Relaxed structures: CuHgInTe3

One point defect at a time was put into CuHgInTe3: Cu-on-Te antisite (next to 1 Cu, 1 Hg and 2 In); Cu interstitial; Te interstitial. The perfect cell has 36 atoms. Its lattice was held, and the atoms relaxed.

CuHgInTe3 (Cm), relaxed in r2SCAN+rVV10:
{"group": "Cm", "cell": {"a": 14.796, "b": 4.456, "c": 6.312, "beta": 115.23}, "sites": [["Cu", "2a", 0, 0, 0], ["Hg", "2a", 0.3402, 0, 0.3567], ["In", "2a", 0.1623, 0.5, 0.6859], ["Te", "2a", 0.0003, 0.5, 0.8002], ["Te", "2a", 0.1545, 0, 0.3997], ["Te", "2a", 0.3448, 0.5, 0.0846]]}

A neutral Cu-on-Te antisite (next to 1 Cu, 1 Hg and 2 In) in CuHgInTe3 (Cm), 36-atom cell, relaxed in r2SCAN:
36
Lattice="4.7319 -6.7249 5.7507 -4.7319 -6.7249 -5.7507 5.4299 0 -11.486" pbc="T T T"
Te 2.043 -6.772 -15.022
Cu 5.401 -8.953 -11.461
Cu 5.409 -4.483 -11.505
Te 2.83 -4.483 -10.977
Te 2.839 -8.968 -10.938
In 1.956 -11.208 -9.385
In 1.974 -6.708 -9.415
In 1.974 -2.259 -9.415
Te 6.775 -8.92 -9.271
Te 6.637 -4.483 -9.211
Te -0.821 -6.683 -9.115
Hg 5.969 -11.208 -7.811
Hg 5.962 -6.745 -7.608
Hg 5.962 -2.221 -7.608
Hg -1.317 -4.483 -7.249
Te 3.296 -11.208 -6.908
Te 3.186 -6.77 -6.859
Te 3.186 -2.196 -6.859
Cu 2.981 -4.483 -5.796
Cu 2.681 -13.387 -5.667
Cu 2.681 -9.03 -5.667
Cu 10.133 -6.739 -5.71
Cu 0.504 -4.483 -5.32
Te 0.143 -9.022 -5.209
Te 7.571 -6.724 -5.188
In -0.517 -6.473 -3.975
In -0.517 -2.493 -3.975
In -0.701 -11.208 -3.607
Te 3.911 -9.008 -3.364
Te 3.86 -4.483 -3.407
Hg 3.159 -6.753 -1.761
Hg 3.159 -2.214 -1.761
Te 0.417 -6.711 -1.246
Te 0.417 -2.255 -1.246
Te 0.561 -11.208 -1.099
Te 4.874 -6.67 0.542

A neutral Cu-on-Te antisite (next to 1 Cu, 1 Hg and 2 In) in CuHgInTe3 (Cm), 36-atom cell, relaxed in PBEsol:
36
Lattice="4.6898 -6.6685 5.6979 -4.6898 -6.6685 -5.6979 5.3779 0 -11.3774" pbc="T T T"
Te 2.005 -6.708 -14.889
Cu 5.342 -8.874 -11.362
Cu 5.358 -4.446 -11.398
Te 2.818 -8.891 -10.854
Te 2.817 -4.446 -10.887
In 1.942 -6.655 -9.323
In 1.942 -2.237 -9.323
Te 6.695 -8.852 -9.192
Te 6.552 -4.446 -9.128
Te -0.843 -6.607 -9.02
Hg 5.937 -11.114 -7.697
Hg 5.913 -6.692 -7.535
Hg 5.913 -2.199 -7.535
Hg -1.297 -4.446 -7.129
Te 3.271 -11.114 -6.826
Te 3.162 -6.724 -6.779
Te 3.162 -2.168 -6.779
Cu 2.979 -4.446 -5.752
Cu 10.032 -6.686 -5.664
Cu 2.653 -13.27 -5.61
Cu 2.653 -8.959 -5.61
Cu 0.56 -4.446 -5.286
Te 0.142 -8.941 -5.175
Te 7.508 -6.669 -5.156
In -0.518 -6.4 -3.955
In -0.518 -2.491 -3.955
In -0.701 -11.114 -3.572
In 6.623 -4.446 -3.601
Te 3.797 -4.446 -3.372
Te 3.846 -8.953 -3.323
Hg 3.139 -6.703 -1.755
Hg 3.139 -2.189 -1.755
Te 0.41 -6.653 -1.229
Te 0.41 -2.239 -1.229
Te 0.555 -11.114 -1.07
Te 4.832 -6.619 0.523

A neutral Cu-on-Te antisite (next to 1 Cu, 1 Hg and 2 In) in CuHgInTe3 (Cm), 36-atom cell, relaxed in r2SCAN+rVV10:
36
Lattice="4.7009 -6.6837 5.7123 -4.7009 -6.6837 -5.7123 5.3976 0 -11.4119" pbc="T T T"
Te 2.041 -6.736 -14.942
Cu 5.357 -8.896 -11.396
Cu 5.372 -4.456 -11.438
Te 2.814 -8.914 -10.868
Te 2.807 -4.456 -10.913
In 1.941 -6.666 -9.355
In 1.941 -2.245 -9.355
Te 6.742 -8.859 -9.229
Te 6.586 -4.456 -9.157
Te -0.837 -6.603 -9.031
Hg 5.951 -11.14 -7.774
Hg 5.925 -6.708 -7.56
Hg 5.925 -2.203 -7.56
Hg -1.275 -4.456 -7.064
Te 3.29 -11.14 -6.869
Te 3.167 -6.743 -6.816
Te 3.167 -2.169 -6.816
Cu 3.025 -4.456 -5.785
Cu 10.058 -6.699 -5.684
Cu 2.669 -13.293 -5.623
Cu 2.669 -8.986 -5.623
Cu 0.609 -4.456 -5.262
Te 0.14 -8.973 -5.188
Te 7.515 -6.681 -5.156
In -0.505 -6.426 -3.978
In -0.505 -2.485 -3.978
In -0.7 -11.14 -3.579
In 6.625 -4.456 -3.607
Te 3.806 -4.456 -3.378
Te 3.864 -8.993 -3.318
Hg 3.128 -6.735 -1.757
Hg 3.128 -2.177 -1.757
Te 0.397 -6.67 -1.25
Te 0.397 -2.242 -1.25
Te 0.562 -11.14 -1.087
Te 4.841 -6.622 0.525

A neutral Cu interstitial in CuHgInTe3 (Cm), 36-atom cell, relaxed in r2SCAN:
37
Lattice="4.7319 -6.7249 5.7507 -4.7319 -6.7249 -5.7507 5.4299 0 -11.486" pbc="T T T"
Te 1.944 -6.595 -14.915
Te 2.923 -8.919 -10.959
Te 2.94 -4.406 -10.971
Cu 6.079 -2.194 -10.169
In 2.041 -11.185 -9.454
In 2.041 -6.654 -9.454
Te 6.614 -8.919 -9.261
Te -0.761 -6.651 -9.273
Te 6.676 -4.519 -9.165
Hg -1.284 -8.919 -7.671
Hg 5.893 -10.998 -7.463
Hg 5.893 -6.84 -7.463
Hg 5.95 -2.194 -7.454
Te 3.177 -11.162 -6.892
Te 3.177 -6.677 -6.892
Te 3.211 -2.194 -6.896
Cu 2.696 -13.411 -5.755
Cu 2.696 -4.427 -5.755
Cu 2.678 -8.919 -5.744
Cu -4.656 -6.77 -5.747
Te 0.163 -4.448 -5.255
Te 0.155 -8.919 -5.193
Te 7.672 -6.707 -5.22
In -0.67 -11.175 -3.668
In 6.742 -8.919 -3.672
In -0.67 -6.663 -3.668
Te 3.938 -8.919 -3.497
Te 3.971 -4.463 -3.522
Hg 3.252 -11.161 -1.882
Hg 3.252 -6.678 -1.882
Te 0.652 -2.194 -1.324
Te 0.543 -11.199 -1.144
Te 0.543 -6.64 -1.144
Cu 0.013 -8.919 -0.072
Cu 0.076 -4.343 0.004
Te 4.895 -6.666 0.496
In 3.978 -8.919 1.966

A neutral Cu interstitial in CuHgInTe3 (Cm), 36-atom cell, relaxed in PBEsol:
37
Lattice="4.6898 -6.6685 5.6979 -4.6898 -6.6685 -5.6979 5.3779 0 -11.3774" pbc="T T T"
Te 1.903 -6.534 -14.778
Hg 1.225 -8.844 -13.094
Te 2.902 -8.844 -10.869
Te 2.923 -4.367 -10.881
Cu 5.963 -2.176 -10.079
In 2.022 -11.093 -9.362
In 2.022 -6.596 -9.362
Te 6.517 -8.844 -9.169
Te -0.772 -6.592 -9.188
Te 6.593 -4.487 -9.08
Hg -1.254 -8.844 -7.599
Hg 5.849 -10.929 -7.395
Hg 5.849 -6.76 -7.395
Te 3.152 -11.068 -6.807
Te 3.152 -6.62 -6.807
Te 3.196 -2.176 -6.814
Cu 2.671 -13.301 -5.704
Cu 2.655 -8.844 -5.69
Cu -4.617 -6.713 -5.706
Cu 2.671 -4.388 -5.704
Te 0.162 -8.844 -5.155
Te 7.612 -6.653 -5.184
Te 0.169 -4.408 -5.214
In -0.666 -11.081 -3.628
In 6.679 -8.844 -3.631
In -0.666 -6.608 -3.628
Te 3.882 -8.844 -3.459
Te 3.918 -4.428 -3.49
Hg 3.237 -11.069 -1.855
Hg 3.237 -6.62 -1.855
Te 0.661 -2.176 -1.315
Te 0.548 -11.107 -1.113
Te 0.548 -6.582 -1.113
Cu 0.012 -8.844 -0.077
Cu 0.072 -4.307 -0.009
Te 4.858 -6.613 0.484
In 3.92 -8.844 1.949

A neutral Cu interstitial in CuHgInTe3 (Cm), 36-atom cell, relaxed in r2SCAN+rVV10:
37
Lattice="4.7009 -6.6837 5.7123 -4.7009 -6.6837 -5.7123 5.3976 0 -11.4119" pbc="T T T"
Te 1.92 -6.542 -14.806
Hg 1.22 -8.865 -13.119
Te 2.916 -8.865 -10.891
Te 2.936 -4.376 -10.908
Cu 6.034 -2.181 -10.106
In 2.035 -11.12 -9.4
In 2.035 -6.609 -9.4
Te 6.564 -8.865 -9.198
Te -0.754 -6.607 -9.217
Te 6.621 -4.504 -9.094
Hg -1.251 -8.865 -7.623
Hg 5.849 -10.926 -7.402
Hg 5.849 -6.803 -7.402
Te 3.195 -2.181 -6.85
Te 3.147 -11.093 -6.843
Te 3.147 -6.636 -6.843
Cu 2.678 -13.331 -5.722
Cu 2.649 -8.865 -5.708
Cu -4.613 -6.731 -5.716
Cu 2.678 -4.398 -5.722
Te 7.637 -6.67 -5.196
Te 0.162 -4.419 -5.222
Te 0.144 -8.865 -5.149
In 6.701 -8.865 -3.651
In -0.676 -11.114 -3.637
In -0.676 -6.615 -3.637
Te 3.91 -8.865 -3.478
Te 3.947 -4.438 -3.505
Hg 3.239 -11.092 -1.87
Hg 3.239 -6.637 -1.87
Te 0.664 -2.181 -1.327
Te 0.546 -11.132 -1.132
Te 0.546 -6.597 -1.132
Cu 0.02 -8.865 -0.08
Cu 0.088 -4.314 -0.003
Te 4.862 -6.627 0.491
In 3.943 -8.865 1.954

A neutral Te interstitial in CuHgInTe3 (Cm), 36-atom cell, relaxed in r2SCAN:
37
Lattice="4.7319 -6.7249 5.7507 -4.7319 -6.7249 -5.7507 5.4299 0 -11.486" pbc="T T T"
Te 2.129 -6.657 -14.848
Hg 1.159 -8.739 -13.222
Cu 5.314 -8.887 -11.589
Cu 5.305 -4.368 -11.554
Te 2.833 -8.869 -10.877
Te 2.796 -4.324 -10.946
Te 6.669 -9.025 -9.407
In 1.939 -6.563 -9.447
Te 6.558 -4.141 -9.322
In 1.978 -10.993 -9.19
In 2.036 -2.187 -9.2
Te -0.833 -6.688 -9.118
Hg 5.898 -11.094 -7.668
Hg 5.393 -6.007 -7.705
Hg -1.379 -8.972 -7.491
Te 7.467 -7.577 -6.889
Te 2.939 -6.693 -6.836
Te 3.272 -11.129 -6.715
Te 3.236 -2.233 -6.678
Cu -4.409 -6.702 -5.674
Cu 2.705 -13.394 -5.629
Cu 2.706 -8.931 -5.574
Cu 2.666 -4.461 -5.601
Te 0.145 -4.463 -5.19
Te 0.174 -9.034 -5.077
Te 8.1 -6.563 -4.286
In -0.692 -2.243 -3.654
In -0.543 -6.716 -3.619
Te 3.97 -8.857 -3.351
Te 3.942 -4.485 -3.376
Hg 3.218 -11.132 -1.83
Hg 3.272 -6.67 -1.687
Te 0.625 -2.192 -1.177
Te 0.504 -11.166 -1.091
Te 0.546 -6.627 -1.082
Te 4.896 -6.689 0.627
In 3.912 -4.56 2.217

A neutral Te interstitial in CuHgInTe3 (Cm), 36-atom cell, relaxed in PBEsol:
37
Lattice="4.6898 -6.6685 5.6979 -4.6898 -6.6685 -5.6979 5.3779 0 -11.3774" pbc="T T T"
Te 2.042 -6.607 -14.788
Hg 1.165 -8.705 -13.146
Cu 5.288 -8.82 -11.467
Cu 5.277 -4.339 -11.443
Te 2.787 -4.23 -10.902
Te 2.821 -8.773 -10.83
In 1.954 -6.472 -9.401
Te 6.556 -8.853 -9.263
Te 6.449 -4.189 -9.207
In 1.927 -10.836 -9.125
Te -0.815 -6.598 -9.057
In 1.97 -2.195 -9.089
Hg 5.875 -11.008 -7.618
Hg 5.389 -6.138 -7.587
Hg -1.298 -8.86 -7.457
Te 2.892 -6.643 -6.763
Te 3.25 -11.031 -6.663
Te 7.608 -7.442 -6.734
Te 3.221 -2.217 -6.596
Cu -4.576 -6.682 -5.691
Cu 2.688 -13.275 -5.594
Cu 2.634 -4.43 -5.554
Cu 2.662 -8.861 -5.531
Te 0.139 -4.417 -5.15
Te 0.168 -8.969 -5.04
Te 8.043 -6.502 -4.065
In -0.574 -6.662 -3.592
In -0.709 -2.213 -3.61
Te 3.868 -4.453 -3.351
Te 3.878 -8.778 -3.321
Hg 3.19 -11.036 -1.789
Hg 3.255 -6.606 -1.648
Te 0.679 -2.205 -1.168
Te 0.501 -11.077 -1.06
Te 0.54 -6.577 -1.068
Te 4.876 -6.629 0.62
In 3.857 -4.522 2.204

A neutral Te interstitial in CuHgInTe3 (Cm), 36-atom cell, relaxed in r2SCAN+rVV10:
37
Lattice="4.7009 -6.6837 5.7123 -4.7009 -6.6837 -5.7123 5.3976 0 -11.4119" pbc="T T T"
Te 2.139 -6.598 -14.744
Hg 1.154 -8.665 -13.141
Cu 5.281 -8.835 -11.536
Cu 5.262 -4.339 -11.494
Cu -2.003 -6.644 -11.313
Te 2.77 -4.278 -10.903
Te 2.819 -8.815 -10.818
In 1.933 -6.512 -9.407
Te 6.608 -8.898 -9.347
Te 6.486 -4.114 -9.26
In 1.957 -10.911 -9.126
Te -0.825 -6.657 -9.059
In 2.025 -2.169 -9.145
Hg 5.859 -10.984 -7.656
Hg 5.34 -5.962 -7.618
Hg -1.34 -8.929 -7.438
Te 7.466 -7.47 -6.829
Te 2.894 -6.685 -6.794
Te 3.261 -11.073 -6.667
Te 3.219 -2.237 -6.634
Cu -4.37 -6.675 -5.628
Cu 2.65 -4.459 -5.578
Cu 2.679 -8.899 -5.529
Te 0.138 -4.437 -5.175
Te 0.166 -9.021 -5.028
Te 8.077 -6.508 -4.217
In -0.514 -6.687 -3.613
In -0.697 -2.242 -3.63
Te 3.908 -4.475 -3.361
Te 3.942 -8.79 -3.327
Hg 3.192 -11.061 -1.841
Hg 3.258 -6.627 -1.646
Te 0.638 -2.183 -1.176
Te 0.507 -11.105 -1.071
Te 0.543 -6.582 -1.078
Te 4.878 -6.655 0.634
In 3.848 -4.572 2.234
